Relaxed crystal structures

Ca4BiPO (P4/nmm), no spin, relaxed in r2SCAN+rVV10:
{"group": "P4/nmm", "origin": 2, "cell": {"a": 4.585, "c": 15.919}, "sites": [["O", "2c", 0.25, 0.25, 0.2218], ["Ca", "4f", 0.75, 0.25, 0.2301], ["Ca", "2c", 0.25, 0.25, 0.0715], ["Ca", "2c", 0.25, 0.25, 0.4152], ["P", "2c", 0.25, 0.25, 0.8918], ["Bi", "2c", 0.25, 0.25, 0.6179]]}

Be4ON2 (R3m), relaxed in r2SCAN+rVV10:
{"group": "R3m", "cell": {"a": 2.796, "c": 21.157}, "sites": [["Be", "3a", 0, 0, 0.7041], ["Be", "3a", 0, 0, 0.1148], ["Be", "3a", 0, 0, 0.8637], ["Be", "3a", 0, 0, 0.2992], ["N", "3a", 0, 0, 0.0011], ["N", "3a", 0, 0, 0.7832], ["O", "3a", 0, 0, 0.2228]]}

Mg4ON2 (R3m), relaxed in r2SCAN+rVV10:
{"group": "R3m", "cell": {"a": 3.421, "c": 25.401}, "sites": [["Mg", "3a", 0, 0, 0.705], ["Mg", "3a", 0, 0, 0.1222], ["Mg", "3a", 0, 0, 0.8667], ["Mg", "3a", 0, 0, 0.2957], ["N", "3a", 0, 0, -0.0025], ["N", "3a", 0, 0, 0.785], ["O", "3a", 0, 0, 0.2179]]}

Mg4ON2 (Fd-3m), relaxed in r2SCAN+rVV10:
{"group": "Fd-3m", "origin": 2, "cell": {"a": 8.793}, "sites": [["Mg", "32e", 0.2627, 0.2627, 0.2627], ["N", "16d", 0.5, 0.5, 0.5], ["O", "8a", 0.125, 0.125, 0.125]]}

Ca4P2O (I-42d), relaxed in r2SCAN+rVV10:
{"group": "I-42d", "cell": {"a": 8.311, "c": 8.982}, "sites": [["Ca", "16e", 0.9384, 0.2274, 0.3222], ["P", "8d", 0.6422, 0.25, 0.125], ["O", "4a", 0, 0, 0]]}
